Relaxed point defects in Cd3Te2Se (Cc)

Each is one defect in a periodic cell, named by the atoms that it adds and removes. Nearby atoms may have rearranged, and its site needn't be the most stable one. Unless it was free, the lattice is the bulk crystal's, which may come from another functional.

Mn in place of one Cd atom (Cd23MnSe8Te16, charge +3, atomic moments summing to 3.8 μB), loosely relaxed in r2SCAN+rVV10:
48
Lattice="-6.495 6.7655 7.3554 -6.495 -6.7655 7.3554 9.12 6.7655 7.3646" pbc="T T T"
Cd -1.282 -1.004 3.644
Cd -1.302 3.241 3.792
Se -2.543 1.087 4.668
Te 1.369 3.428 4.676
Cd -2.558 1.016 7.345
Cd -2.659 -3.258 7.467
Cd -6.366 -1.128 7.504
Cd -6.537 3.509 7.502
Cd 1.278 3.532 7.516
Cd -2.488 5.62 7.467
Cd 5.379 5.648 7.515
Se -3.847 -1.081 8.344
Te -3.841 3.329 8.338
Se 0.019 5.703 8.349
Se 7.937 5.779 8.312
Te 0.085 1.137 8.364
Te 3.974 3.364 8.378
Cd -3.882 -1.022 11.012
Cd -0.01 5.756 11.018
Cd -7.636 1.134 11.164
Cd 0.167 1.131 11.195
Cd -3.91 3.25 11.169
Cd 3.874 3.27 11.214
Cd -3.768 7.895 11.16
Cd 4.061 7.897 11.201
Cd -0.042 10.021 11.178
Te -9.038 -1.147 11.993
Te -1.244 -1.136 12.044
Se -5.131 1.082 12.028
Te -9.027 3.427 11.993
Te -1.223 3.423 12.032
Te -5.144 5.614 12.032
Te 2.633 5.635 12.038
Se -1.269 7.853 12.038
Te 2.65 10.176 12.032
Se 2.675 1.084 12.159
Cd -5.186 1.024 14.695
Mn 2.623 0.992 14.664
Cd -1.323 7.788 14.715
Cd -1.28 3.49 14.86
Cd -5.037 5.607 14.868
Te -10.46 1.139 15.655
Te -2.542 1.14 15.724
Te 1.456 3.247 15.663
Te -6.467 3.323 15.699
Se -2.523 5.653 15.74
Te 1.342 7.904 15.702
Cd -2.586 5.727 18.414

Mn in place of one Cd atom (Cd23MnSe8Te16, charge +1, atomic moments summing to 3.8 μB), relaxed in r2SCAN+rVV10:
48
Lattice="-6.495 6.7655 7.3554 -6.495 -6.7655 7.3554 9.12 6.7655 7.3646" pbc="T T T"
Cd -1.28 -1.002 3.646
Cd -1.309 3.247 3.781
Se -2.54 1.087 4.69
Te 1.361 3.428 4.673
Cd -2.566 1.022 7.368
Cd -2.648 -3.27 7.462
Cd -6.376 -1.146 7.503
Cd -6.529 3.524 7.494
Cd 1.277 3.52 7.501
Cd -2.486 5.642 7.468
Cd 5.365 5.644 7.515
Se 7.914 5.778 8.323
Se -3.852 -1.086 8.352
Te 0.079 1.137 8.39
Te -3.841 3.338 8.351
Te 3.964 3.35 8.366
Se 0.025 5.691 8.354
Cd -3.875 -1.023 11.022
Cd 0 5.75 11.024
Cd -3.781 7.899 11.132
Cd -7.65 1.135 11.15
Cd 0.175 1.133 11.216
Cd -3.896 3.252 11.173
Cd 3.888 3.264 11.192
Cd 4.065 7.89 11.199
Cd -0.019 10.019 11.165
Te -9.04 -1.152 12
Se -5.14 1.082 12.031
Te -9.03 3.439 11.994
Te -5.142 5.62 12.032
Te 2.639 5.627 12.044
Se -1.275 7.853 12.02
Te 2.659 10.181 12.036
Te -1.239 -1.141 12.05
Se 2.692 1.079 12.137
Te -1.218 3.424 12.054
Cd -5.19 1.024 14.7
Mn 2.617 0.993 14.661
Cd -1.309 7.787 14.699
Cd -1.277 3.489 14.88
Cd -5.048 5.616 14.856
Te -10.448 1.138 15.649
Te -2.552 1.138 15.73
Te 1.433 3.244 15.671
Te -6.465 3.33 15.7
Se -2.531 5.664 15.728
Te 1.345 7.909 15.698
Cd -2.576 5.731 18.401

Mn in place of one Cd atom (Cd23MnSe8Te16, charge -1, atomic moments summing to 3.9 μB), relaxed in r2SCAN+rVV10:
48
Lattice="-6.495 6.7655 7.3554 -6.495 -6.7655 7.3554 9.12 6.7655 7.3646" pbc="T T T"
Cd -1.272 -1.007 3.638
Cd -1.299 3.247 3.781
Se -2.537 1.082 4.688
Te 1.364 3.428 4.681
Cd -2.575 1.027 7.361
Cd -2.645 -3.267 7.471
Cd -6.374 -1.158 7.509
Cd -6.531 3.522 7.494
Cd 1.285 3.528 7.499
Cd 5.368 5.632 7.509
Cd -2.487 5.658 7.483
Se 7.906 5.772 8.322
Se -3.853 -1.08 8.359
Te 0.072 1.14 8.381
Te -3.849 3.345 8.352
Te 3.96 3.345 8.375
Se 0.025 5.695 8.359
Cd -3.876 -1.02 11.025
Cd 0.012 5.744 11.027
Cd -3.767 7.908 11.108
Cd -7.653 1.136 11.152
Cd 0.186 1.132 11.201
Cd 3.897 3.248 11.193
Cd -3.899 3.25 11.167
Cd 4.072 7.888 11.189
Cd -0.007 10.013 11.162
Te -9.042 -1.152 12.012
Te -1.239 -1.143 12.045
Se -5.147 1.082 12.038
Te -9.03 3.44 12.005
Te -1.227 3.419 12.046
Te -5.137 5.628 12.032
Te 2.649 5.623 12.049
Se -1.27 7.848 12.021
Te 2.662 10.177 12.039
Se 2.681 1.075 12.137
Cd -5.183 1.025 14.708
Mn 2.591 0.997 14.667
Cd -1.305 7.784 14.696
Cd -5.048 5.618 14.849
Cd -1.272 3.504 14.865
Te -10.468 1.144 15.644
Te -2.544 1.138 15.725
Te 1.413 3.245 15.68
Te -6.467 3.333 15.703
Se -2.539 5.668 15.731
Te 1.345 7.902 15.702
Cd -2.575 5.737 18.402

Mn in place of one Cd atom (Cd23MnSe8Te16, atomic moments summing to 4.5 μB), relaxed in r2SCAN+rVV10:
48
Lattice="-6.495 6.7655 7.3554 -6.495 -6.7655 7.3554 9.12 6.7655 7.3646" pbc="T T T"
Cd -1.279 -1.011 3.648
Cd -1.302 3.25 3.777
Se -2.542 1.086 4.685
Te 1.359 3.43 4.679
Cd -2.572 1.023 7.359
Cd -2.64 -3.271 7.472
Cd -6.379 -1.153 7.5
Cd -6.523 3.523 7.488
Cd 1.288 3.524 7.493
Cd -2.483 5.647 7.479
Cd 5.365 5.638 7.507
Te -3.845 3.338 8.35
Se 7.904 5.764 8.331
Se -3.855 -1.083 8.354
Te 0.072 1.14 8.372
Te 3.962 3.348 8.372
Se 0.029 5.692 8.359
Cd -3.88 -1.022 11.023
Cd 0.003 5.744 11.03
Cd -3.769 7.905 11.132
Cd -7.656 1.137 11.157
Cd 0.174 1.133 11.193
Cd -3.898 3.253 11.164
Cd 3.893 3.253 11.19
Cd 4.066 7.891 11.186
Cd -0.01 10.016 11.164
Te -9.044 -1.151 12.011
Te -1.242 -1.142 12.043
Se -5.146 1.084 12.036
Te -9.035 3.439 12.008
Te -1.23 3.421 12.045
Te -5.142 5.624 12.033
Te 2.645 5.626 12.043
Se -1.266 7.85 12.033
Te 2.661 10.18 12.036
Se 2.674 1.076 12.125
Cd -5.189 1.028 14.707
Mn 2.613 0.989 14.668
Cd -1.303 7.789 14.709
Cd -1.265 3.497 14.863
Cd -5.047 5.616 14.852
Te -10.439 1.138 15.665
Te -2.549 1.14 15.722
Te -6.464 3.334 15.706
Te 1.42 3.252 15.679
Se -2.533 5.665 15.73
Te 1.349 7.907 15.705
Cd -2.577 5.737 18.402

Mn in place of one Cd atom (Cd23MnSe8Te16, charge +2, atomic moments summing to 4.5 μB), relaxed in r2SCAN+rVV10:
48
Lattice="-6.495 6.7655 7.3554 -6.495 -6.7655 7.3554 9.12 6.7655 7.3646" pbc="T T T"
Cd -1.283 -1.003 3.645
Cd -1.31 3.251 3.78
Se -2.539 1.091 4.678
Te 1.367 3.426 4.672
Cd -2.564 1.023 7.356
Cd -2.655 -3.276 7.471
Cd -6.371 -1.14 7.509
Cd -6.537 3.52 7.506
Cd 1.278 3.519 7.506
Cd 5.364 5.646 7.515
Cd -2.483 5.65 7.475
Se -3.846 -1.085 8.343
Te -3.838 3.342 8.338
Se 7.911 5.77 8.321
Te 0.079 1.138 8.379
Te 3.97 3.355 8.371
Se 0.029 5.69 8.353
Cd -3.882 -1.025 11.015
Cd -0.007 5.748 11.026
Cd -3.775 7.896 11.141
Cd -7.646 1.129 11.164
Cd 0.181 1.126 11.207
Cd -3.905 3.258 11.171
Cd 3.883 3.267 11.206
Cd 4.065 7.889 11.197
Cd -0.032 10.023 11.175
Te -9.037 -1.153 12.002
Te -1.244 -1.137 12.045
Se -5.135 1.085 12.027
Te -9.024 3.432 11.993
Te -1.22 3.415 12.042
Te -5.143 5.619 12.033
Te 2.639 5.632 12.042
Se -1.269 7.853 12.028
Te 2.66 10.175 12.033
Se 2.696 1.078 12.134
Cd -5.193 1.024 14.701
Mn 2.61 0.99 14.66
Cd -1.312 7.786 14.708
Cd -1.281 3.49 14.875
Cd -5.043 5.619 14.86
Te -10.45 1.136 15.654
Te -2.552 1.14 15.723
Te -6.462 3.333 15.697
Te 1.431 3.256 15.666
Se -2.528 5.66 15.731
Te 1.347 7.907 15.7
Cd -2.575 5.728 18.406

Mn in place of one Cd atom (Cd23MnSe8Te16, atomic moments summing to 4.6 μB), relaxed in HSE06:
48
Lattice="-6.495 6.7655 7.3554 -6.495 -6.7655 7.3554 9.12 6.7655 7.3646" pbc="T T T"
Cd -1.3 -1.008 3.679
Mn -1.326 3.221 3.802
Te 1.29 3.419 4.627
Se -2.532 1.149 4.665
Cd -2.588 1.046 7.35
Cd 1.283 3.5 7.444
Cd -2.608 -3.253 7.464
Cd -6.369 -1.135 7.496
Cd -6.514 3.507 7.497
Cd -2.449 5.622 7.458
Cd 5.344 5.634 7.491
Se -3.847 -1.078 8.344
Te 3.945 3.347 8.343
Te 0.053 1.139 8.353
Te -3.844 3.351 8.364
Se 0.057 5.675 8.354
Se 7.856 5.687 8.367
Cd -3.905 -1.029 11.022
Cd 0.013 5.743 11.029
Cd -3.763 7.911 11.141
Cd -7.671 1.129 11.169
Cd 0.15 1.129 11.167
Cd -3.895 3.268 11.179
Cd 3.882 3.267 11.155
Cd 4.055 7.913 11.18
Cd -0.006 10.033 11.16
Te -9.011 -1.204 11.996
Te -1.263 -1.137 12.03
Se -5.152 1.092 12.036
Se 2.667 1.08 12.043
Te -9.056 3.431 12.01
Te -1.225 3.422 12.05
Te -5.15 5.637 12.031
Te 2.657 5.638 12.045
Se -1.254 7.857 12.031
Te 2.659 10.193 12.049
Cd -5.182 1.031 14.71
Cd 2.625 1.038 14.717
Cd -1.286 7.797 14.706
Cd -5.037 5.634 14.846
Cd -1.273 3.502 14.865
Te -10.337 1.134 15.682
Te -2.543 1.142 15.721
Te -6.437 3.35 15.704
Se -2.528 5.678 15.727
Te 1.353 7.906 15.717
Te 1.387 3.342 15.778
Cd -2.551 5.73 18.406

Mn in place of one Cd atom (Cd23MnSe8Te16, charge +3, atomic moments summing to 3.9 μB), loosely relaxed in HSE06:
48
Lattice="-6.495 6.7655 7.3554 -6.495 -6.7655 7.3554 9.12 6.7655 7.3646" pbc="T T T"
Cd -1.291 -1.039 3.665
Mn -1.345 3.204 3.824
Se -2.501 1.147 4.646
Te 1.276 3.43 4.616
Cd -2.581 1.042 7.352
Cd -2.611 -3.247 7.487
Cd -6.366 -1.103 7.517
Cd -6.534 3.505 7.509
Cd 1.258 3.496 7.486
Cd -2.415 5.609 7.488
Cd 5.327 5.63 7.494
Se -3.842 -1.08 8.333
Te -3.843 3.354 8.336
Te 3.939 3.353 8.343
Te 0.053 1.131 8.356
Se 0.073 5.685 8.365
Se 7.837 5.671 8.36
Cd -3.913 -1.004 11.003
Cd 0.01 5.764 11.047
Cd -3.776 7.884 11.12
Cd 0.16 1.106 11.183
Cd -7.644 1.167 11.178
Cd -3.865 3.27 11.179
Cd 3.852 3.272 11.173
Cd 4.064 7.898 11.188
Cd -0.012 10.039 11.17
Te -8.989 -1.213 11.971
Te -1.275 -1.153 12.021
Se -5.135 1.108 12.031
Te -9.06 3.424 12.008
Te -1.185 3.415 12.044
Te -5.145 5.621 12.019
Se -1.27 7.882 12.017
Te 2.681 10.188 12.039
Se 2.674 1.08 12.061
Te 2.656 5.64 12.065
Cd -5.178 1.034 14.703
Cd 2.611 1.006 14.732
Cd -1.311 7.808 14.69
Cd -5.03 5.643 14.843
Cd -1.313 3.491 14.863
Te -10.335 1.133 15.646
Te -2.54 1.136 15.724
Te -6.42 3.359 15.69
Se -2.523 5.676 15.712
Te 1.331 7.914 15.718
Te 1.389 3.363 15.807
Cd -2.576 5.738 18.373
